Relaxed surfaces of IrMn7 (Fm-3m)

Miller indices refer to the conventional cell with roughly a = 7.6 Å. A slab's termination, or an adsorbate's site, needn't be the most stable one. Unless it was free, the lattice is the bulk crystal's, which may come from another functional.

A (111) slab (3 Ir and 21 Mn atoms, net moment 32.2 μB), relaxed in r2SCAN with the first 8 atoms held:
24
Lattice="5.3958 0 0 2.6824 4.6818 0 0 0 25.3445" pbc="T T F"
Mn 2.682 1.555 11.57
Mn 5.38 1.555 11.57
Mn 4.024 3.896 11.57
Mn 6.722 3.896 11.57
Mn 1.326 0.768 13.775
Mn 4.024 0.768 13.775
Mn 2.667 3.109 13.775
Ir 5.365 3.109 13.775
Mn 5.423 3.143 6.981
Mn 4.121 0.85 7.126
Mn 2.786 3.153 7.126
Mn 1.401 0.812 7.167
Mn 6.739 2.346 9.333
Mn 5.386 4.681 9.333
Ir 0.011 0.007 9.378
Mn 4.059 2.353 9.371
Mn 4.006 2.322 15.997
Mn 6.658 2.288 15.983
Mn 5.295 4.639 15.983
Mn 7.997 4.635 16.068
Ir 2.635 1.527 18.029
Mn 6.656 3.857 18.201
Mn 5.311 1.528 18.345
Mn 3.966 3.849 18.345

A (100) slab (3 Ir and 21 Mn atoms, net moment 33.2 μB), relaxed in r2SCAN with the first 8 atoms held:
24
Lattice="5.3958 0 0 -0.0309 5.3957 0 0 0 23.8858" pbc="T T F"
Mn 0 0 10.986
Mn 2.698 0 10.986
Mn -0.015 2.698 10.986
Ir 2.682 2.698 10.986
Mn 1.341 1.349 12.9
Mn 4.039 1.349 12.9
Mn 1.326 4.047 12.9
Mn 4.024 4.047 12.9
Mn 2.698 0 6.999
Mn -0.015 2.698 6.999
Mn 2.682 2.698 7.071
Ir 0 0 7.298
Mn 1.358 1.366 9.045
Mn 4.03 1.358 9.045
Mn 1.335 4.037 9.045
Mn 4.006 4.029 9.045
Ir 0 0 14.806
Mn 2.698 0 14.821
Mn -0.015 2.698 14.821
Mn 2.682 2.698 14.873
Mn 4.003 1.385 16.616
Mn 1.362 4.01 16.616
Mn 1.285 1.292 16.794
Mn 4.08 4.104 16.794

A (110) slab (4 Ir and 28 Mn atoms, net moment 44.8 μB), relaxed in r2SCAN with the first 16 atoms held:
32
Lattice="5.4113 0 0 0 7.6089 0 0 0 23.7897" pbc="T T F"
Mn 1.353 1.902 9.866
Mn 4.058 1.902 9.866
Mn 1.353 5.707 9.866
Mn 4.058 5.707 9.866
Mn 0 0 11.218
Mn 2.706 0 11.218
Mn 0 3.804 11.218
Ir 2.706 3.804 11.218
Mn 1.353 1.902 12.571
Mn 4.058 1.902 12.571
Mn 1.353 5.707 12.571
Mn 4.058 5.707 12.571
Ir 0 0 13.924
Mn 2.706 0 13.924
Mn 0 3.804 13.924
Mn 2.706 3.804 13.924
Mn 1.339 1.759 7.078
Mn 4.072 1.759 7.078
Mn 1.339 5.85 7.078
Mn 4.072 5.85 7.078
Mn 0 3.804 8.347
Mn 2.706 3.804 8.409
Ir 0 0 8.536
Mn 2.706 0 8.503
Mn 1.363 1.888 15.341
Mn 4.048 1.888 15.341
Mn 1.363 5.721 15.341
Mn 4.048 5.721 15.341
Ir 2.706 3.804 16.402
Mn 0 0 16.581
Mn 0 3.804 16.667
Mn 2.706 0 16.764

A (311) slab (5 Ir and 35 Mn atoms, net moment 55.1 μB), relaxed in r2SCAN with the first 16 atoms held:
40
Lattice="5.3958 0 0 2.6515 8.9525 0 0 0 24.6977" pbc="T T F"
Ir 2.682 4.074 10.619
Mn 5.38 4.074 10.619
Mn 4.008 8.551 10.619
Mn 6.706 8.551 10.619
Mn 1.341 2.037 11.772
Mn 4.039 2.037 11.772
Mn 2.667 6.513 11.772
Mn 5.365 6.513 11.772
Ir 0 0 12.925
Mn 2.698 0 12.925
Mn 1.326 4.476 12.925
Mn 4.024 4.476 12.925
Mn 2.682 2.439 14.078
Mn 5.38 2.439 14.078
Mn 4.008 6.915 14.078
Mn 6.706 6.915 14.078
Mn 2.747 5.601 7.041
Mn 3.985 1.182 7.064
Mn 5.489 5.951 7.129
Mn 1.344 1.098 7.27
Mn 1.313 3.691 8.206
Mn 2.659 8.069 8.235
Mn 4.044 3.687 8.286
Ir 5.407 8.181 8.399
Mn 5.401 1.633 9.389
Mn 4.021 6.088 9.441
Mn 2.717 1.69 9.464
Mn 6.74 6.085 9.482
Mn 1.305 0.369 15.226
Mn 4.057 0.407 15.199
Mn 2.643 4.87 15.235
Ir 5.353 4.869 15.224
Mn 1.361 2.791 16.405
Mn 4.079 2.9 16.514
Mn 2.594 7.316 16.472
Mn 5.3 7.367 16.5
Ir 2.78 0.825 17.281
Mn 3.927 5.381 17.446
Mn 6.597 5.154 17.566
Mn 5.412 0.782 17.662

A (331) slab (6 Ir and 42 Mn atoms, net moment 66.9 μB), relaxed in r2SCAN with the first 16 atoms held:
48
Lattice="5.4113 0 0 2.7056 11.7297 0 0 0 23.9731" pbc="T T F"
Ir 2.706 4.326 10.67
Mn 5.411 4.326 10.67
Mn 4.058 10.191 10.67
Mn 6.764 10.191 10.67
Mn 2.706 0.624 11.548
Mn 5.411 0.624 11.548
Mn 4.058 6.489 11.548
Mn 6.764 6.489 11.548
Mn 1.353 2.787 12.425
Mn 4.058 2.787 12.425
Mn 2.706 8.652 12.425
Ir 5.411 8.652 12.425
Mn 2.706 4.95 13.303
Mn 5.411 4.95 13.303
Mn 4.058 10.815 13.303
Mn 6.764 10.815 13.303
Mn 1.339 1.316 7.125
Mn 4.072 1.316 7.125
Mn 2.706 7.35 7.155
Ir 5.411 7.469 7.415
Mn 5.411 3.661 7.75
Mn 4.065 9.691 7.886
Mn 6.757 9.691 7.886
Mn 2.706 3.626 8.002
Mn 2.706 0.001 8.949
Mn 1.361 5.808 8.873
Mn 4.051 5.808 8.873
Ir 5.411 0.005 8.954
Mn 2.706 8.024 9.711
Mn 1.35 2.201 9.768
Mn 4.061 2.201 9.768
Mn 5.411 8.058 9.806
Ir 5.411 1.263 14.175
Mn 4.055 7.154 14.178
Mn 6.767 7.154 14.178
Mn 2.706 1.267 14.262
Mn 1.359 3.464 15.101
Mn 4.053 3.464 15.101
Mn 2.706 9.295 15.147
Mn 5.411 9.276 15.122
Ir 2.706 5.65 15.784
Mn 5.411 5.533 15.998
Mn 4.041 11.453 16.066
Mn 6.781 11.453 16.066
Mn 5.411 1.936 16.739
Mn 2.706 2.051 16.936
Mn 4.043 7.694 16.893
Mn 6.779 7.694 16.893

A (211) slab (7 Ir and 49 Mn atoms, net moment 77.6 μB), relaxed in r2SCAN with the first 24 atoms held:
56
Lattice="5.3958 0 0 -0.0619 13.2295 0 0 0 24.4639" pbc="T T F"
Mn 2.667 4.401 10.281
Ir 5.365 4.401 10.281
Mn 2.636 11.016 10.281
Mn 5.334 11.016 10.281
Mn 1.326 2.194 11.061
Mn 4.024 2.194 11.061
Mn 1.295 8.809 11.061
Mn 3.993 8.809 11.061
Mn 2.651 6.602 11.842
Mn 5.349 6.602 11.842
Ir 2.621 13.217 11.842
Mn 5.318 13.217 11.842
Mn 1.31 4.395 12.622
Mn 4.008 4.395 12.622
Mn 1.279 11.01 12.622
Mn 3.977 11.01 12.622
Mn 2.667 2.188 13.402
Mn 5.365 2.188 13.402
Mn 2.636 8.803 13.402
Ir 5.334 8.803 13.402
Mn 1.295 6.596 14.183
Mn 3.993 6.596 14.183
Mn 1.264 13.21 14.183
Mn 3.962 13.21 14.183
Mn 2.68 0.039 7.047
Mn 0.048 6.59 7.047
Mn 2.784 6.862 7.175
Ir 5.266 13.156 7.407
Mn 4.053 4.474 7.82
Mn 3.942 10.959 7.778
Mn 1.375 4.475 7.948
Mn 1.28 11.035 7.927
Mn 0.04 2.198 8.595
Mn -0.015 8.813 8.647
Mn 2.705 2.229 8.653
Ir 2.684 8.843 8.804
Mn 1.371 0.023 9.508
Mn 1.311 6.608 9.485
Mn 4.036 6.612 9.506
Mn 3.954 13.212 9.517
Ir 2.625 4.361 14.944
Mn 5.287 10.977 14.941
Mn 5.323 4.404 14.964
Mn 2.607 11.011 15.04
Mn 4.008 2.16 15.727
Mn 1.241 8.807 15.776
Mn 3.961 8.806 15.752
Mn 1.267 2.218 15.895
Ir 5.292 13.165 16.364
Mn 2.596 6.618 16.576
Mn 2.673 0.069 16.687
Mn 5.299 6.667 16.727
Mn 1.233 4.529 17.221
Mn 1.285 11.116 17.212
Mn 3.903 4.261 17.298
Mn 4.044 11.031 17.394

A (210) slab (6 Ir and 42 Mn atoms, net moment 67.5 μB), relaxed in r2SCAN with the first 16 atoms held:
48
Lattice="7.6089 0 0 -3.8045 8.5559 0 0 0 23.7315" pbc="T T F"
Mn 0 0.856 10.582
Mn 3.804 0.856 10.582
Mn -1.902 5.134 10.582
Mn 1.902 5.134 10.582
Mn 1.902 2.567 11.438
Mn 5.707 2.567 11.438
Ir 0 6.845 11.438
Mn 3.804 6.845 11.438
Mn 1.902 0 12.294
Mn 5.707 0 12.294
Mn 0 4.278 12.294
Mn 3.804 4.278 12.294
Ir 0 1.711 13.149
Mn 3.804 1.711 13.149
Mn -1.902 5.989 13.149
Mn 1.902 5.989 13.149
Mn -2.205 6.937 7.029
Mn 2.205 6.937 7.029
Mn 0 2.365 7.157
Mn 3.804 2.613 7.19
Mn 0 8.546 7.851
Mn 1.908 4.272 8.008
Mn 5.701 4.272 8.008
Ir 3.804 8.552 8.193
Mn 0 6.009 8.728
Mn 1.93 1.689 8.812
Mn 5.679 1.689 8.812
Mn 3.804 5.912 8.851
Mn 0 3.398 9.668
Ir 3.804 3.402 9.742
Mn -1.844 7.686 9.707
Mn 1.844 7.686 9.707
Mn 1.907 3.426 13.999
Mn 5.702 3.426 13.999
Mn 0 7.69 13.977
Mn 3.804 7.697 14.043
Mn 1.842 0.888 14.92
Mn 5.767 0.888 14.92
Ir 3.804 5.154 14.887
Mn 0 5.094 14.952
Mn 3.804 2.497 15.653
Mn 0 2.593 15.68
Mn -1.859 6.878 15.794
Mn 1.859 6.878 15.794
Ir 3.804 0.027 16.304
Mn 2.06 4.238 16.63
Mn 5.549 4.238 16.63
Mn 0 0.052 16.7

A (110) slab (8 Ir and 56 Mn atoms, net moment 90.5 μB), relaxed in r2SCAN:
64
Lattice="5.4113 0 0 0 15.2178 0 0 0 25.1425" pbc="T T F"
Mn 0 3.709 7.04
Mn 2.706 0.004 7.149
Mn 2.706 3.725 7.204
Ir 0 15.153 7.432
Mn 1.362 5.759 8.354
Mn 4.049 5.759 8.354
Mn 1.364 9.707 8.44
Mn 4.047 9.707 8.44
Mn 1.344 13.125 8.409
Mn 4.068 13.125 8.409
Mn 1.351 1.861 8.477
Mn 4.06 1.861 8.477
Mn 2.706 7.703 9.733
Mn 0 3.825 9.79
Ir 2.706 3.807 9.845
Mn 0 7.704 9.76
Mn 2.706 15.153 9.806
Mn 0 11.42 9.919
Ir 2.706 11.421 9.935
Mn 0 15.144 9.904
Mn 1.352 5.751 11.141
Mn 4.059 5.751 11.141
Mn 1.36 1.887 11.18
Mn 4.051 1.887 11.18
Mn 1.348 9.513 11.251
Mn 4.063 9.513 11.251
Mn 1.353 13.321 11.26
Mn 4.058 13.321 11.26
Mn 0 3.819 12.516
Mn 2.706 3.821 12.531
Ir 0 7.613 12.545
Ir 0 0.004 12.597
Mn 2.706 0.009 12.591
Mn 2.706 7.618 12.552
Mn 0 11.428 12.627
Mn 2.706 11.43 12.612
Mn 1.348 1.904 13.891
Mn 4.063 1.904 13.891
Mn 1.353 5.713 13.882
Mn 4.058 5.713 13.882
Mn 1.36 9.496 13.962
Mn 4.051 9.496 13.962
Mn 1.352 13.36 14.002
Mn 4.059 13.36 14.002
Mn 0 3.811 15.223
Ir 2.706 3.812 15.207
Mn 0 7.535 15.238
Mn 2.706 7.544 15.337
Ir 2.706 11.416 15.298
Mn 0 0.095 15.382
Mn 2.706 0.094 15.409
Mn 0 11.434 15.352
Mn 1.364 2.098 16.703
Mn 4.047 2.098 16.703
Mn 1.344 5.516 16.733
Mn 4.068 5.516 16.733
Mn 1.351 9.47 16.666
Mn 4.06 9.47 16.666
Mn 1.362 13.368 16.789
Mn 4.049 13.368 16.789
Ir 0 7.545 17.711
Mn 2.706 11.334 17.938
Mn 2.706 7.613 17.994
Mn 0 11.318 18.102
